Relaxed structures: amorphous Ge42Ti27Nb19Hf12 oxide

A learned potential made each cell by melting and quenching, and DFT then relaxed it at 0 K.

A cell of the glass, with its volume free (Ge14Hf4Nb6O69Ti9), relaxed in r2SCAN+rVV10:
102
Lattice="11.0282 0 0 0 11.0282 0 0 0 11.0282" pbc="T T T"
O 2.38 4.993 0.112
O 2.612 0.674 0.186
O 7.34 2.671 0.241
O 0.008 4.23 0.18
O 5.942 5.024 0.337
Ti 9.241 3.688 0.443
Ti 2.748 9.913 0.431
Ge 8.201 1.119 0.593
Ti 6.402 6.722 0.833
O 10.066 6.99 0.914
O 9.624 1.935 1.109
O 2.765 7.665 1.203
Ge 1.343 4.427 1.43
O 7.417 10.942 1.517
O 8.954 4.356 2.039
O 1.103 2.837 2.111
O 3.424 10.227 2.159
O 7.685 6.84 2.264
O 0.589 5.76 2.439
O 5.274 7.006 2.39
O 3.766 2.2 2.632
O 2.835 4.933 2.564
Hf 9.503 6.125 2.678
Nb 2.015 7.079 2.778
O 9.503 10.242 3.032
Ge 3.195 0.61 3.142
O 0.81 8.492 3.122
O 6.795 9.197 3.325
Ge 7.765 10.625 3.265
Ge 0.407 2.023 3.488
Ge 3.67 3.716 3.513
O 1.443 0.603 3.571
O 5.351 4.309 3.68
Ti 6.383 7.512 3.673
O 6.98 1.077 3.91
Ge 10.458 9.143 3.998
O 9.812 1.911 4.073
O 9.535 7.625 4.168
O 2.928 7.001 4.344
O 9.872 5.074 4.511
O 4.037 0.437 4.688
O 0.792 3.1 4.907
O 7.34 6.08 4.878
O 7.804 3.269 5.11
O 3.175 3.605 5.171
Nb 6.303 4.542 5.243
O 5.262 7.926 5.154
O 2.305 9.35 5.245
O 7.851 10.486 5.399
Hf 9.857 3.305 5.65
Ti 3.617 8.066 5.747
O 10.519 9.753 5.652
Nb 7.238 1.402 5.755
Nb 9.419 6.37 5.945
Ge 2.969 10.81 5.928
O 5.767 2.741 6.125
O 0.16 6.743 6.366
Ge 8.936 9.588 6.441
Ti 1.944 2.98 6.461
O 5.136 5.286 6.492
O 2.152 1.172 6.605
O 8.86 1.7 6.809
O 8.578 7.913 6.769
O 9.082 4.875 6.941
O 3.977 9.833 7.028
O 3.085 6.873 7.083
O 6.055 0.705 7.284
O 0.155 3.063 7.261
O 3.675 3.288 7.611
Ge 3.7 5.157 7.567
O 1.861 4.851 7.68
Ge 5.144 2.257 7.771
Ti 1.194 6.952 7.921
O 0.892 8.734 8.045
O 8.72 10.379 7.967
O 6.305 8.893 8.346
Ti 9.591 1.149 8.617
Nb 5.038 10.195 8.72
O 0.098 0.236 8.843
O 4.125 1.117 8.833
O 6.229 3.182 8.826
Hf 0.391 4.02 9.119
O 10.962 6.105 9.075
O 4.34 5.418 9.177
O 9.775 2.758 9.433
Ge 0.226 9.591 9.418
O 2.358 7.235 9.507
O 1.8 2.75 9.567
Hf 7.768 9.458 9.617
O 9.751 8.697 9.69
O 3.739 9.621 9.944
O 6.259 10.768 10.028
O 8.707 0.335 10.118
Ge 3.169 1.906 10.149
O 8.642 5.147 10.377
Ti 9.437 6.777 10.352
Ge 5.933 3.489 10.531
Nb 3.526 6.435 10.573
O 7.678 7.682 10.654
O 5.053 7.517 10.908
O 4.386 2.833 10.995
O 1.043 9.513 10.951

A cell of the glass, with its volume free (Ge13Hf4Nb6O67Ti9), relaxed in r2SCAN+rVV10:
99
Lattice="11.2705 0 0 0 11.2705 0 0 0 11.2705" pbc="T T T"
O 5.056 3.74 0.038
O 4.146 6.296 0.618
Ge 7.165 8.118 0.616
O 6.895 6.067 0.723
O 7.535 9.857 0.739
O 10.576 9.444 0.918
Ti 2.043 0.808 1.041
Nb 6.024 2.341 1.02
O 1.594 2.533 1.092
Ge 1.568 4.219 1.248
O 7.451 3.251 1.321
O 3.754 0.634 1.439
O 2.374 7.524 1.687
O 8.504 7.503 1.902
O 0.217 4.886 2.147
O 0.933 0.006 2.236
O 9.27 0.343 2.152
O 6.429 0.764 2.229
O 5.991 7.865 2.248
Ge 7.678 10.839 2.174
Ge 10.645 10.555 2.303
O 2.709 4.914 2.399
O 4.836 2.64 2.679
Nb 7.461 6.245 2.698
Hf 3.962 6.695 2.713
O 5.562 5.316 3.095
Ti 4.481 0.569 3.212
O 4.905 10.132 3.338
O 8.648 5.063 3.45
Ti 1.119 5.628 3.606
O 7.631 9.822 3.596
O 10.579 9.629 3.758
Ge 6.13 8.913 3.863
Ge 5.269 3.738 3.967
O 0.193 7.098 4.091
O 2.967 0.668 4.284
O 4.687 7.857 4.322
O 2.767 6.235 4.359
O 7.26 7.303 4.44
O 5.595 1.108 4.705
O 6.818 3.422 4.728
O 9.992 3.061 5.015
Ti 8.484 4.042 4.965
Nb 0.426 8.74 5.007
O 3.984 3.885 5.093
O 0.962 4.628 5.17
O 2.252 8.923 5.197
O 6.126 9.584 5.806
O 0.417 10.769 5.881
Hf 2.266 0.352 6.073
Hf 2.766 5.061 6.124
Hf 4.067 8.419 6.143
Ti 5.32 0.332 6.208
O 8.311 5.369 6.206
Ge 7.264 6.763 6.169
Ti 0.038 3.338 6.284
O 1.205 2.044 6.398
O 5.577 6.557 6.549
O 3.887 10.405 6.504
O 10.996 8.454 6.687
O 3.093 6.843 6.942
O 3.927 1.551 6.998
O 9.11 10.454 7.003
O 7.883 8.032 7.192
Ti 7.469 9.801 7.212
O 6.768 0.5 7.271
O 10.027 3.311 7.601
Nb 10.907 10.291 7.592
O 1.346 4.443 7.729
O 4.086 4.493 7.681
O 1.748 10.435 8.019
Ge 4.22 2.808 8.213
O 4.856 8.338 8.203
Ti 4.595 6.321 8.309
O 10.82 0.693 8.446
O 5.857 2.554 8.707
Ge 10.154 2.23 8.947
O 6.942 10.144 9.043
Ti 6.924 1.139 9.179
O 10.68 9.275 9.267
O 2.892 2.677 9.376
Ge 1.53 3.81 9.375
O 8.57 1.808 9.519
O 5.855 5.75 9.462
O 3.251 6.488 9.519
Ge 5.426 9.358 9.533
Ge 2.523 10.393 9.583
O 4.266 10.696 9.564
O 0.072 3.015 9.985
O 2.442 8.835 10.428
O 1.685 0.196 10.642
O 8.507 7.79 10.618
O 6.299 1.065 10.838
Nb 10.27 8.318 10.78
O 1.804 4.875 10.855
O 0.372 7.041 10.873
O 5.679 8.294 10.865
Ge 5.479 5.415 11.138
Nb 2.337 7.1 11.087

A cell of the glass, with its volume free (Ge14Hf4Nb6O67Ti8), relaxed in r2SCAN+rVV10:
99
Lattice="10.8458 0 0 0 10.8458 0 0 0 10.8458" pbc="T T T"
O 0.534 2.434 0.135
Ge 1.787 5.297 0.059
O 3.014 1.468 0.215
O 2.725 6.723 0.18
O 6.958 1.046 0.627
O 5.223 5.869 0.672
O 3.783 8.626 0.808
O 8.278 7.176 0.86
Ge 5.239 4.175 1.002
O 1.329 9.479 0.953
Ge 10.398 9.622 1.122
O 9.644 4.313 1.53
Nb 9.632 2.423 1.577
O 1.407 4.587 1.628
Hf 2.154 2.555 1.743
O 0.571 6.961 1.724
Ti 2.248 7.818 1.683
O 9.951 0.344 1.821
O 4.585 10.656 1.827
O 6.606 3.71 1.966
O 3.814 3.779 1.989
Ge 6.246 0.42 2.076
Ge 10.764 5.419 2.397
Ge 8.464 7.495 2.526
O 9.648 8.879 2.622
O 0.342 2.498 2.695
O 7.422 10.196 2.77
O 2.319 0.891 2.86
O 8.447 2.126 2.964
O 2.907 6.542 3.019
Ge 3.477 10.541 3.25
O 9.413 6.246 3.364
O 6.953 7.437 3.418
O 2.679 8.953 3.36
O 5.817 1.386 3.498
Ti 3.461 4.757 3.758
Nb 9.1 10.713 3.849
Hf 6.708 3.207 3.893
O 2.411 3.259 4.034
O 0.253 4.695 4.011
O 5.134 4.477 4.142
O 10.544 0.896 4.47
Nb 0.656 2.556 4.729
Ti 2.46 7.497 4.702
O 7.979 4.37 4.844
O 4.283 10.586 4.779
O 0.728 7.596 4.961
O 7.876 0.69 5.064
Ti 9.551 5.071 5.113
O 9.413 9.394 5.138
Ge 6.893 7.563 5.173
O 3.003 5.801 5.32
Nb 6.053 0.191 5.402
O 6.626 9.26 5.461
O 6.042 2.34 5.794
O 10.245 3.347 5.788
O 8.422 6.971 5.813
O 5.507 6.848 5.923
O 1.564 1.625 6.186
Hf 10.161 7.944 6.299
O 2.993 8.055 6.508
O 10.354 5.817 6.643
O 0.8 9.823 7.042
O 4.718 4.438 7.062
Nb 4.128 6.136 7.07
O 5.63 0.134 7.208
Ti 5.859 3.01 7.426
Ge 0.923 0.697 7.521
O 7.204 4.221 7.656
O 2.322 5.617 7.831
Ge 1.89 8.585 7.802
O 0.495 7.525 7.989
Ti 0.613 5.369 8.124
O 4.192 2.312 8.163
O 10.286 1.213 8.306
O 1.217 3.246 8.547
O 9.743 4.095 8.643
O 6.857 1.716 8.804
O 4.626 6.763 8.752
Ge 6.347 10.788 8.808
O 2.076 0.662 8.893
Ge 8.178 4.929 8.927
O 8.354 6.67 8.936
O 7.597 9.613 8.856
O 2.768 8.918 9.212
Nb 2.863 2.477 9.348
Ge 10.459 2.607 9.411
O 4.948 10.64 9.819
O 0.409 5.617 9.936
Ti 8.034 8.126 10.09
Ge 7.056 2.502 10.424
O 2.939 4.096 10.359
O 7.465 4.271 10.369
O 8.971 2.207 10.527
O 5.287 2.999 10.537
O 6.233 8.199 10.521
O 9.577 9.173 10.528
Ti 4.707 7.29 10.557
Hf 3.22 10.287 10.603

A cell of the glass, with its volume free (Ge13Hf4Nb6O67Ti9), relaxed in r2SCAN+rVV10:
99
Lattice="11.1392 0 0 0 11.1392 0 0 0 11.1392" pbc="T T T"
O 8.259 9.394 0.049
O 1.971 6.87 0.196
O 9.821 7.482 0.234
O 4.864 11.061 0.162
Ge 4.192 1.509 0.482
O 7.367 5.917 0.828
Hf 0.104 6.097 0.829
O 10.269 1.733 1.144
Ge 7.161 2.122 1.221
O 5.47 2.537 1.181
O 4.511 7.482 1.326
O 9.662 4.865 1.36
O 11.03 9.792 1.426
O 7.223 0.322 1.521
O 2.867 1.368 1.605
O 0.879 4.298 1.812
O 3.662 5.015 2.23
O 7.986 3.122 2.418
Hf 10.313 3.153 2.526
Nb 8.121 5.347 2.495
O 0.677 7.239 2.481
Ge 4.553 6.443 2.713
O 2.384 9.801 2.691
Nb 0.73 8.987 2.995
Nb 2.311 4.013 3.075
O 4.928 11.013 3.069
O 6.214 6.138 3.183
O 8.66 6.904 3.178
O 6.863 8.989 3.245
Ti 6.652 10.768 3.205
Hf 3.067 0.453 3.37
O 0.859 2.571 3.616
O 3.421 2.652 3.718
O 9.593 4.508 3.828
O 3.627 7.279 3.911
O 10.234 9.254 3.966
Ti 7.066 7.518 4.379
O 1.256 0.157 4.538
O 7.252 0.77 4.5
O 9.843 1.626 4.51
O 1.941 5.056 4.57
O 5.311 4.359 4.848
O 1.429 8.735 5.09
Ge 0.362 1.748 5.203
O 3.987 0.963 5.294
Ge 8.359 1.623 5.539
Ti 4.431 2.833 5.451
O 7.694 5.775 5.459
Ti 3.174 8.033 5.469
Ge 9.912 8.481 5.513
O 5.775 7.825 5.561
O 8.146 8.515 5.618
O 10.366 6.83 5.689
O 3.83 9.661 5.747
O 8.185 3.335 5.844
Hf 9.554 5.04 5.793
O 0.221 3.458 5.979
Ti 6.523 4.36 6.168
Ge 0.963 10.305 6.165
Ge 1.729 4.452 6.26
O 5.823 2.61 6.542
O 3.154 3.517 6.508
O 10.503 9.689 6.626
Ge 4.414 11.064 6.638
O 0.671 0.9 6.745
O 3.398 6.795 6.795
O 6.083 10.567 6.826
Ti 6.695 8.855 6.972
O 8.626 0.882 7.085
O 1.11 5.435 7.501
O 1.976 9.69 7.511
O 5.785 5.256 7.567
O 9.651 4.698 7.774
Ge 4.723 6.557 7.928
O 3.756 0.706 8.036
O 5.53 8.103 8.111
O 8.173 9.251 8.078
O 1.634 3.03 8.499
Ti 8.399 10.929 8.513
Nb 0.03 4.193 8.714
Ge 2.6 1.687 8.979
Ge 1.679 9.909 9.222
O 7.883 6.798 9.263
O 6.889 0.021 9.495
O 10.349 2.669 9.508
O 4.095 6.283 9.557
O 1.594 0.438 9.73
O 0.253 9.082 9.772
O 9.665 0.029 9.977
O 3.073 9.133 9.994
O 3.659 2.364 10.204
O 0.179 5.252 10.178
Ge 9.624 1.672 10.684
O 6.025 8.489 10.716
O 7.958 2.264 10.812
Nb 7.727 7.426 10.843
Nb 3.558 7.536 10.834
Ti 6.461 10.261 10.98
Ti 10.157 9.371 11.083

A cell of the glass, with its volume free (Ge14Hf4Nb6O69Ti9), relaxed in r2SCAN+rVV10:
102
Lattice="11.1404 0 0 0 11.1404 0 0 0 11.1404" pbc="T T T"
O 3.772 9.755 0.011
O 7.611 4.587 0.087
O 0.352 1.134 0.201
Ge 0.871 7.097 0.152
O 6.543 10.526 0.259
O 5.071 6.604 0.443
O 9.113 10.594 0.414
O 3.11 1.312 0.527
O 10.573 7.892 0.776
O 0.985 9.95 0.859
O 3.589 4.224 1.033
Ti 10.618 2.796 1.117
O 2.235 6.866 1.229
Hf 7.584 0.814 1.33
O 7.941 8.174 1.331
Ti 1.698 0.336 1.402
Ge 3.735 5.959 1.362
Ti 4.722 10.363 1.425
O 1.169 3.091 1.647
O 9.662 4.245 1.65
Ge 7.889 4.361 1.918
O 5.592 0.827 2.011
O 9.562 1.566 2.001
O 7.03 2.773 2.059
O 6.963 5.839 2.197
O 5.482 8.986 2.273
Ti 9.571 8.048 2.548
O 3.16 10.639 2.454
O 4.443 6.43 2.911
Nb 6.52 7.494 2.875
O 8.063 11.009 2.985
O 0.939 0.713 3.07
O 10.353 9.561 3.122
O 10.333 6.543 3.239
Ti 9.81 0.158 3.316
Nb 5.38 2.355 3.375
O 3.541 1.863 3.518
Hf 1.694 2.988 3.591
O 8.132 7.961 3.741
O 5.236 4.123 3.817
O 8.253 4.437 3.791
O 2.714 4.543 3.877
O 11.097 3.801 4.125
Nb 9.853 5.105 4.385
Hf 2.583 11.133 4.401
Ge 4.074 5.486 4.451
O 5.915 7.361 4.72
O 5.968 1.545 4.869
O 3.397 9.408 4.861
O 9.759 0.807 5.026
O 2.931 6.647 5.174
O 1.634 1.865 5.285
O 1.151 10.544 5.792
O 6.224 10.044 5.889
Ge 3.241 8.11 6.009
O 3.78 0.664 6.112
O 4.814 5.171 6.115
O 9.903 5.976 6.092
O 9.379 3.621 6.151
Ge 6.21 8.299 6.185
Ti 5.727 0.486 6.487
Nb 9.082 1.8 6.454
Ge 2.545 1.779 6.761
O 7.425 1.202 6.883
O 4.7 8.065 7.034
O 7.622 7.921 7.109
O 1.833 8.262 7.06
O 3.123 3.279 7.29
O 10.41 9.029 7.358
Ge 9.746 4.906 7.544
Nb 0.977 9.899 7.48
O 5.846 3.127 7.776
Nb 4.539 4.525 7.791
O 1.468 1.09 7.92
O 9.899 1.431 8.019
O 0.157 4.091 8.093
Ti 9.149 7.993 8.118
O 5.376 0.5 8.368
O 8.402 4.037 8.397
O 9.727 6.369 8.602
O 2.601 10.169 8.595
O 2.939 5.309 8.766
O 5.634 5.663 8.881
Ge 5.78 1.997 9.137
Ge 1.384 4.727 9.19
O 0.037 10.678 9.322
Hf 0.206 1.605 9.392
O 3.753 7.617 9.415
O 9.185 8.872 9.766
Ge 2.894 9.036 9.844
O 4.499 2.969 9.907
Ge 5.302 7.022 9.901
O 6.614 8.152 9.878
O 1.709 3.121 9.999
Ge 8.296 3.548 10.049
O 1.226 8.332 10.055
O 7.252 2.027 10.167
O 9.901 2.856 10.437
O 0.585 5.555 10.514
Ti 10.646 9.84 10.867
Ti 7.7 9.135 10.965
Ge 3.162 2.921 11.072

A cell of the glass, with its volume free (Ge14Hf4Nb6O69Ti9), relaxed in r2SCAN+rVV10:
102
Lattice="11.0712 0 0 0 11.0712 0 0 0 11.0712" pbc="T T T"
Ge 8.653 7.407 0.078
O 7.363 4.053 0.207
O 4.578 1.301 0.264
O 1.178 9.732 0.299
O 1.82 5.392 0.431
O 10.42 6.607 0.517
O 5.771 9.869 0.802
O 3.52 7.666 1.076
O 5.768 5.71 1.458
O 0.303 1.17 1.632
Ge 2.555 6.379 1.698
O 5.543 3.003 1.798
O 8.692 7.772 1.826
Ti 0.971 10.436 1.935
Ge 4.375 1.703 1.996
O 2.739 2.18 1.993
O 10.611 9.532 2.453
Ge 6.008 10.146 2.467
Nb 10.331 6.897 2.637
O 1.128 6.953 2.587
O 2.517 9.786 2.687
O 7.71 10.486 2.674
Ge 1.208 2.059 2.821
O 3.375 5.331 2.813
O 5.066 0.492 3.015
Hf 5.242 4.665 3.062
O 9.821 5.218 3.202
O 5.284 8.944 3.505
Nb 9.066 9.634 3.68
O 1.301 0.655 3.918
O 1.168 3.427 3.91
Ti 3.566 9.308 4.061
O 6.809 3.87 4.227
O 9.914 7.901 4.168
O 4.169 3.189 4.28
O 7.684 6.417 4.529
O 9.812 11.034 4.629
Hf 8.601 4.646 4.74
O 3.107 7.75 4.869
Ge 2.588 3.552 4.991
O 5.014 5.521 5.03
O 9.547 2.825 5.133
O 7.831 9.201 5.068
O 3.57 10.76 5.147
Ge 0.355 0.165 5.301
Ge 3.639 6.365 5.734
Ge 7.444 7.641 5.706
O 1.099 9.709 5.691
O 2.317 5.142 5.756
Ti 5.819 3.898 5.998
O 2.711 2.277 6.219
Ti 4.212 0.889 6.267
O 5.764 2.11 6.42
O 5.838 7.729 6.369
O 9.822 4.923 6.544
O 7.401 4.547 6.626
O 0.232 1.198 6.673
O 0.792 7.15 6.684
O 5.698 10.77 6.704
Nb 9.931 2.783 6.928
O 0.749 3.594 7.133
O 8.466 7.182 7.108
Ge 0.553 8.803 7.094
O 8.467 1.481 7.177
O 9.973 9.381 7.293
O 4.61 4.304 7.39
Ti 0.658 5.481 7.429
O 3.77 6.663 7.493
Nb 6.843 0.678 7.723
O 3.322 0.64 7.836
Ti 1.73 2.095 8.04
Ge 5.384 7.279 8.025
Nb 8.502 5.616 8.129
O 6.572 6.015 8.55
O 8.866 3.666 8.553
O 1.407 9.228 8.575
O 7.672 10.302 8.608
O 10.85 2.164 8.826
O 10.461 5.871 8.788
Ti 3.754 4.814 8.886
O 1.805 5.418 8.865
O 5.341 8.71 8.933
Ge 9.279 9.75 8.865
O 2.816 3.106 8.98
O 5.713 1.301 9.135
Ti 3.78 0.594 9.726
O 1.852 0.854 9.737
O 10.332 10.882 9.669
Ge 0.943 10.405 9.802
Ge 9.601 2.72 9.947
O 4.537 6.332 9.928
O 9.365 8.402 9.929
O 5.194 3.956 10.027
O 8.36 5.9 10.132
O 3.658 10.053 10.224
O 8.225 1.758 10.414
Ti 0.31 5.408 10.506
Nb 6.341 5.541 10.744
Hf 6.3 2.458 10.832
O 10.538 3.854 10.919
Hf 4.837 8.442 10.864
O 6.782 7.513 10.997
